Relaxed structures: AlAs/Al0.5625Ga0.4375As0.5625P0.4375 on AlAs0.8125P0.1875(001)

Each layer is strained to the substrate's lattice, and an alloy is one quasirandom cell.

Bulk Al0.5625Ga0.4375As0.5625P0.4375, strained in its (001) plane (9 Al, 9 As, 7 Ga and 7 P atoms), relaxed in r2SCAN+rVV10:
32
Lattice="7.9592 0 0 0 7.9592 0 0 0 11.0174" pbc="T T T"
Ga 7.913 0.002 0.746
Ga 4.031 4.024 0.695
Al 7.907 3.98 0.74
Ga 4.024 7.916 0.703
As 2.004 3.996 2.089
P 5.954 3.992 2.093
As 2.003 7.942 2.089
P 5.954 7.947 2.091
Ga 5.92 1.986 3.397
Al 5.962 5.971 3.441
Ga 2.043 1.982 3.474
Al 1.995 5.976 3.526
P 4.003 1.982 4.808
As 7.939 1.983 4.811
P 4.001 5.979 4.806
P 7.936 5.978 4.802
Ga 4.026 0.002 6.148
Al 3.991 3.981 6.116
Al 7.95 4.03 6.16
Al 7.91 7.91 6.19
As 2.003 7.942 7.55
P 5.954 7.941 7.547
As 2.006 3.997 7.551
As 5.955 3.994 7.555
Al 5.967 1.942 8.888
Al 5.919 6.013 8.944
Ga 1.992 1.986 8.952
Al 2.044 5.972 9.004
As 4.004 1.983 10.338
As 7.933 1.985 10.339
P 4.004 5.977 10.346
As 7.939 5.975 10.339

A superlattice of the two layers (36 Al, 36 As, 12 Ga and 12 P atoms), relaxed in r2SCAN:
96
Lattice="7.9592 0 0 0 7.9592 0 0 0 33.6283" pbc="T T T"
Al 3.992 3.982 0.682
Al 7.947 4.019 0.711
Al 7.949 7.919 0.708
Al 3.991 7.957 0.679
As 1.998 3.985 2.11
As 5.961 3.985 2.134
As 1.998 7.954 2.109
As 5.961 7.953 2.131
Al 1.99 1.989 3.536
Al 5.969 1.989 3.549
Al 1.998 5.97 3.546
Al 5.961 5.97 3.561
As 0.003 1.989 4.971
As 3.976 1.989 4.973
As 0.003 5.969 4.972
As 3.976 5.969 4.988
Al 0.001 0 6.402
Al 3.978 0.003 6.407
Al 0.001 3.979 6.401
Al 3.978 3.976 6.407
As 1.988 0.001 7.832
As 5.97 0.001 7.832
As 1.988 3.978 7.832
As 5.97 3.978 7.832
Al 1.989 1.989 9.259
Al 5.969 1.989 9.263
Al 1.989 5.969 9.258
Al 5.969 5.969 9.262
As 0.003 1.989 10.687
As 3.976 1.989 10.689
As 0.002 5.969 10.688
As 3.976 5.969 10.688
Al 0.004 0.001 12.116
Al 0.005 3.978 12.115
Al 3.974 3.979 12.118
Al 3.975 7.958 12.117
As 5.97 0.001 13.533
As 5.971 3.978 13.532
As 1.989 0.001 13.555
As 1.988 3.978 13.556
Al 1.988 1.988 14.991
Al 5.97 1.99 14.96
Al 1.981 5.97 14.985
Al 5.979 5.969 14.953
As 3.995 1.992 16.395
As 7.943 1.995 16.4
As 3.996 5.968 16.376
As 7.944 5.963 16.405
Ga 7.911 0.004 17.828
Ga 4.025 3.989 17.816
Al 7.913 3.975 17.837
Ga 4.028 7.951 17.808
As 1.998 3.99 19.207
P 5.961 3.986 19.198
As 1.999 7.948 19.189
P 5.961 7.952 19.193
Ga 5.93 1.986 20.516
Al 5.963 5.972 20.545
Ga 2.036 1.978 20.594
Al 1.995 5.98 20.632
P 4.005 1.981 21.922
As 7.94 1.982 21.939
P 4.002 5.981 21.916
P 7.936 5.98 21.914
Al 3.991 3.983 23.231
Ga 4.026 0.001 23.27
Al 7.951 4.034 23.28
Al 7.91 7.907 23.312
As 2.007 3.999 24.673
As 5.954 3.995 24.676
As 2.002 7.941 24.675
P 5.955 7.941 24.671
Al 5.967 1.943 26.014
Ga 1.992 1.987 26.082
Al 2.044 5.973 26.13
Al 5.919 6.013 26.07
As 4.006 1.983 27.469
As 7.93 1.984 27.47
P 4.005 5.98 27.472
As 7.938 5.976 27.469
Ga 4.034 4.028 28.842
Ga 7.912 0.001 28.901
Al 7.904 3.98 28.888
Ga 4.023 7.914 28.857
As 2.004 3.999 30.23
P 5.954 3.995 30.249
As 2.004 7.94 30.253
P 5.952 7.945 30.252
Ga 2.048 1.994 31.627
Ga 5.914 1.989 31.558
Al 5.964 5.969 31.611
Al 1.994 5.963 31.686
P 3.999 1.991 32.981
As 7.943 1.991 32.962
P 3.998 5.969 32.98
P 7.94 5.967 32.973
